Relaxed structures: Pm-3m TmIn3(110) on I4/mmm Pt2Si(112)

3 cells of TmIn3(110) on 4 of Pt2Si(112), with [1-11] along [11-1]; the film is strained by +3.4% and −0.2% in the plane and −0.8% along its normal. The learned potential PET-MAD placed the film on the substrate, for up to three pairs of terminations. DFT then relaxed up to 6 Å on each side of the interface, with the rest of the substrate held and the rest of the film rigid, and the same atoms of each slab alone.

The interface (36 In, 48 Pt, 24 Si and 12 Tm atoms), relaxed in r2SCAN+rVV10:
120
Lattice="8.1529 0 0 0 11.138 0 0 0 38.4" pbc="T T F"
Si 2.414 2.789 7.412
Si 6.49 2.789 7.412
Si 2.414 8.358 7.412
Si 6.49 8.358 7.412
Pt 0.376 1.43 7.525
Pt 4.453 1.43 7.525
Pt 0.377 4.143 7.528
Pt 4.454 4.143 7.528
Pt 0.376 6.999 7.525
Pt 4.453 6.999 7.525
Pt 0.377 9.712 7.528
Pt 4.454 9.712 7.528
Si 0.363 0.004 9.416
Si 4.439 0.004 9.416
Si 0.363 5.573 9.416
Si 4.439 5.573 9.416
Pt 2.404 1.387 9.483
Pt 6.481 1.387 9.483
Pt 2.404 4.186 9.486
Pt 6.481 4.186 9.486
Pt 2.404 6.956 9.483
Pt 6.481 6.956 9.483
Pt 2.404 9.755 9.486
Pt 6.481 9.755 9.486
Pt 0.334 1.393 11.477
Pt 4.411 1.393 11.477
Si 2.37 2.785 11.469
Si 6.446 2.785 11.469
Pt 0.334 4.177 11.476
Pt 4.41 4.177 11.476
Pt 0.334 6.962 11.477
Pt 4.411 6.962 11.477
Si 2.37 8.354 11.469
Si 6.446 8.354 11.469
Pt 0.334 9.746 11.476
Pt 4.41 9.746 11.476
Si 0.324 0.003 13.47
Si 4.412 0.002 13.474
Pt 2.369 1.386 13.466
Pt 6.444 1.393 13.489
Pt 2.361 4.183 13.482
Pt 6.45 4.178 13.492
Si 0.327 5.565 13.481
Si 4.414 5.566 13.474
Pt 2.371 6.955 13.473
Pt 6.45 6.956 13.486
Pt 6.439 9.747 13.487
Pt 2.372 9.755 13.463
Pt 0.333 1.411 15.46
Pt 4.389 1.387 15.466
Si 2.379 2.772 15.5
Si 6.423 2.786 15.545
Pt 0.334 4.161 15.494
Pt 4.396 4.183 15.467
Pt 0.348 6.952 15.474
Pt 4.399 6.985 15.456
Si 2.352 8.37 15.492
Si 6.466 8.351 15.527
Pt 4.392 9.735 15.47
Pt 0.341 9.753 15.452
Si 0.297 0.033 17.453
Pt 2.35 1.388 17.547
Pt 6.412 1.377 17.534
Si 0.335 5.522 17.5
Si 4.412 5.625 17.47
Pt 6.441 6.946 17.528
Pt 2.378 6.956 17.539
Pt 2.351 9.749 17.548
Pt 6.462 9.761 17.507
Si 4.418 11.112 17.474
Pt 2.394 4.18 17.554
Pt 6.419 4.181 17.57
Tm 4.467 8.415 19.031
Tm 0.267 2.689 19.086
In 4.447 2.895 19.071
In 0.255 8.311 19.058
In 2.435 0.014 19.966
Tm 2.207 5.611 20.026
In 7.17 5.444 20.161
In 5.212 0.928 21.183
In 7.736 10.339 21.172
In 2.326 2.845 21.481
In 4.873 6.502 21.464
In 2.346 8.412 21.468
In 7.764 2.019 22.644
In 5.172 9.304 22.705
Tm 7.794 7.391 22.803
Tm 5.072 3.734 22.898
Tm 2.4 0.037 22.986
In 2.312 5.573 23.059
In 5.168 0.935 24.45
In 7.799 4.62 24.418
In 7.767 10.269 24.384
In 2.372 2.807 24.539
In 5.099 6.54 24.498
In 2.388 8.381 24.523
In 2.396 0.019 26.112
Tm 7.831 1.874 26.112
In 5.114 3.732 26.112
Tm 2.395 5.587 26.112
In 7.832 7.445 26.112
Tm 5.113 9.299 26.112
In 5.142 0.92 27.749
In 7.859 4.633 27.749
In 2.424 8.346 27.749
In 2.362 2.834 27.755
In 5.08 6.546 27.755
In 7.797 10.259 27.755
Tm 2.395 0.017 29.293
Tm 5.113 3.729 29.293
Tm 7.83 7.442 29.293
In 7.831 1.872 29.597
In 2.396 5.585 29.597
In 5.113 9.298 29.597
In 5.178 0.912 30.925
In 2.34 2.835 30.927
In 7.895 4.625 30.925
In 5.057 6.548 30.927
In 2.46 8.338 30.925
In 7.775 10.26 30.927

The strained slab of Pm-3m TmIn3(110) alone (36 In and 12 Tm atoms), relaxed in r2SCAN+rVV10:
48
Lattice="8.1529 0 0 0 11.138 0 0 0 25.6" pbc="T T F"
In 2.445 0.021 7.16
In 5.163 3.734 7.16
In 7.881 7.447 7.16
Tm 7.881 1.878 7.456
Tm 2.446 5.59 7.456
Tm 5.163 9.303 7.456
In 5.115 1.001 8.711
In 2.494 2.755 8.712
In 7.833 4.713 8.711
In 5.211 6.467 8.712
In 2.398 8.426 8.711
In 7.929 10.18 8.712
Tm 2.448 0.021 10.514
In 7.883 1.877 10.484
Tm 5.165 3.734 10.514
In 2.448 5.59 10.484
Tm 7.883 7.446 10.514
In 5.165 9.303 10.484
In 5.189 0.931 11.991
In 2.425 2.824 11.991
In 7.906 4.643 11.991
In 5.142 6.537 11.991
In 2.471 8.356 11.991
In 7.86 10.249 11.991
In 2.45 0.022 13.656
Tm 7.884 1.876 13.656
In 5.168 3.734 13.656
Tm 2.449 5.589 13.656
In 7.885 7.447 13.656
Tm 5.167 9.302 13.656
In 5.195 0.922 15.294
In 2.416 2.836 15.3
In 7.913 4.635 15.294
In 5.133 6.548 15.3
In 2.478 8.348 15.294
In 7.851 10.261 15.3
Tm 2.449 0.019 16.837
Tm 5.166 3.731 16.837
Tm 7.884 7.444 16.837
In 7.885 1.875 17.141
In 2.449 5.587 17.141
In 5.167 9.3 17.141
In 5.231 0.914 18.469
In 2.393 2.837 18.471
In 7.949 4.627 18.469
In 5.111 6.55 18.471
In 2.514 8.34 18.469
In 7.829 10.262 18.471

The interface (36 In, 48 Pt, 24 Si and 12 Tm atoms), relaxed in r2SCAN+rVV10:
120
Lattice="8.1529 0 0 0 11.138 0 0 0 38.4" pbc="T T F"
Si 2.414 2.789 7.421
Si 6.49 2.789 7.421
Si 2.414 8.358 7.421
Si 6.49 8.358 7.421
Pt 0.376 1.43 7.535
Pt 4.453 1.43 7.535
Pt 0.377 4.143 7.538
Pt 4.454 4.143 7.538
Pt 0.376 6.999 7.535
Pt 4.453 6.999 7.535
Pt 0.377 9.712 7.538
Pt 4.454 9.712 7.538
Si 0.363 0.004 9.426
Si 4.439 0.004 9.426
Si 0.363 5.573 9.426
Si 4.439 5.573 9.426
Pt 2.404 1.387 9.492
Pt 6.481 1.387 9.492
Pt 2.404 4.186 9.495
Pt 6.481 4.186 9.495
Pt 2.404 6.956 9.492
Pt 6.481 6.956 9.492
Pt 2.404 9.755 9.495
Pt 6.481 9.755 9.495
Pt 0.334 1.393 11.486
Pt 4.411 1.393 11.486
Si 2.37 2.785 11.479
Si 6.446 2.785 11.479
Pt 0.334 4.177 11.486
Pt 4.41 4.177 11.486
Pt 0.334 6.962 11.486
Pt 4.411 6.962 11.486
Si 2.37 8.354 11.479
Si 6.446 8.354 11.479
Pt 0.334 9.746 11.486
Pt 4.41 9.746 11.486
Si 0.328 -0.001 13.484
Si 4.418 0 13.474
Pt 2.369 1.389 13.49
Pt 6.451 1.394 13.498
Pt 2.358 4.181 13.49
Pt 6.43 4.176 13.498
Si 0.312 5.57 13.475
Si 4.401 5.569 13.483
Pt 2.367 6.952 13.482
Pt 6.423 6.964 13.496
Pt 6.456 9.742 13.496
Pt 2.364 9.755 13.483
Pt 0.275 6.981 15.445
Pt 4.436 9.726 15.449
Pt 0.316 1.398 15.481
Pt 4.405 1.401 15.467
Si 2.356 2.785 15.52
Pt 0.306 4.168 15.468
Pt 4.395 4.171 15.48
Pt 4.405 6.971 15.484
Si 2.355 8.353 15.492
Pt 0.304 9.735 15.481
Si 6.433 2.784 15.574
Si 6.432 8.349 15.633
Si 0.261 5.59 17.407
Si 4.425 11.122 17.41
Si 4.412 5.575 17.458
Pt 2.316 6.934 17.482
Pt 2.366 9.775 17.481
Si 0.277 11.131 17.456
Pt 2.34 1.393 17.555
Pt 6.397 1.385 17.599
Pt 2.348 4.178 17.553
Pt 6.45 4.182 17.598
Pt 6.382 6.953 17.743
Pt 6.454 9.752 17.718
In 0.198 2.671 19.04
In 4.494 2.9 19.03
In 0.367 8.221 19.011
In 4.317 8.485 18.991
In 2.409 5.618 19.93
In 2.328 11.101 19.931
Tm 5.261 6.458 21.146
In 5.038 0.867 21.157
In 7.856 4.724 21.161
Tm 7.648 10.284 21.167
Tm 2.362 2.792 21.308
In 2.374 8.366 21.347
In 7.757 1.918 22.695
In 5.138 3.68 22.683
In 7.807 7.452 22.754
In 5.092 9.282 22.753
In 2.443 5.561 22.948
In 2.309 0.034 22.952
Tm 5.093 0.953 24.422
Tm 7.811 4.645 24.422
In 5.137 6.504 24.38
Tm 2.373 8.365 24.446
In 7.762 10.229 24.387
In 2.375 2.798 24.469
In 2.374 0.012 26.033
In 7.808 1.872 26.038
In 5.091 3.725 26.033
In 2.373 5.584 26.038
In 7.809 7.438 26.033
In 5.09 9.297 26.038
In 5.091 0.942 27.618
Tm 2.374 2.797 27.592
In 7.808 4.655 27.618
Tm 5.092 6.51 27.592
In 2.373 8.367 27.618
Tm 7.809 10.222 27.592
In 2.328 0.058 29.377
In 7.847 1.828 29.374
In 5.046 3.77 29.377
In 2.412 5.54 29.374
In 7.763 7.483 29.377
In 5.13 9.253 29.374
Tm 5.088 0.942 30.716
Tm 7.806 4.655 30.716
Tm 2.37 8.367 30.716
In 2.367 2.797 30.941
In 5.085 6.51 30.941
In 7.803 10.222 30.941

The strained slab of Pm-3m TmIn3(110) alone (36 In and 12 Tm atoms), relaxed in r2SCAN+rVV10:
48
Lattice="8.1529 0 0 0 11.138 0 0 0 25.6" pbc="T T F"
In 2.394 0.034 7.176
In 7.804 1.848 7.176
In 5.114 3.746 7.176
In 2.37 5.56 7.176
In 7.83 7.457 7.176
In 5.089 9.275 7.177
In 5.099 0.941 8.489
In 7.818 4.653 8.489
In 2.382 8.366 8.484
Tm 2.383 2.797 8.818
Tm 5.1 6.51 8.817
Tm 7.817 10.222 8.817
In 7.776 1.895 10.331
In 5.14 3.7 10.331
In 2.341 5.608 10.33
In 7.858 7.412 10.33
In 5.058 9.32 10.331
In 2.422 11.124 10.33
Tm 5.1 0.941 11.917
In 2.381 2.798 11.929
Tm 7.817 4.653 11.917
In 5.099 6.511 11.928
Tm 2.382 8.366 11.917
In 7.816 10.223 11.929
In 2.381 0.012 13.558
In 7.815 1.871 13.563
In 5.099 3.724 13.558
In 2.38 5.584 13.563
In 7.816 7.437 13.558
In 5.098 9.297 13.563
In 5.098 0.942 15.143
Tm 2.381 2.796 15.117
In 7.816 4.654 15.143
Tm 5.099 6.509 15.117
In 2.38 8.367 15.143
Tm 7.816 10.222 15.117
In 2.335 0.057 16.902
In 7.854 1.827 16.898
In 5.053 3.77 16.902
In 2.419 5.54 16.898
In 7.771 7.483 16.902
In 5.137 9.253 16.898
Tm 5.095 0.942 18.241
Tm 7.813 4.654 18.241
Tm 2.377 8.367 18.241
In 2.375 2.796 18.465
In 5.092 6.509 18.465
In 7.81 10.222 18.465
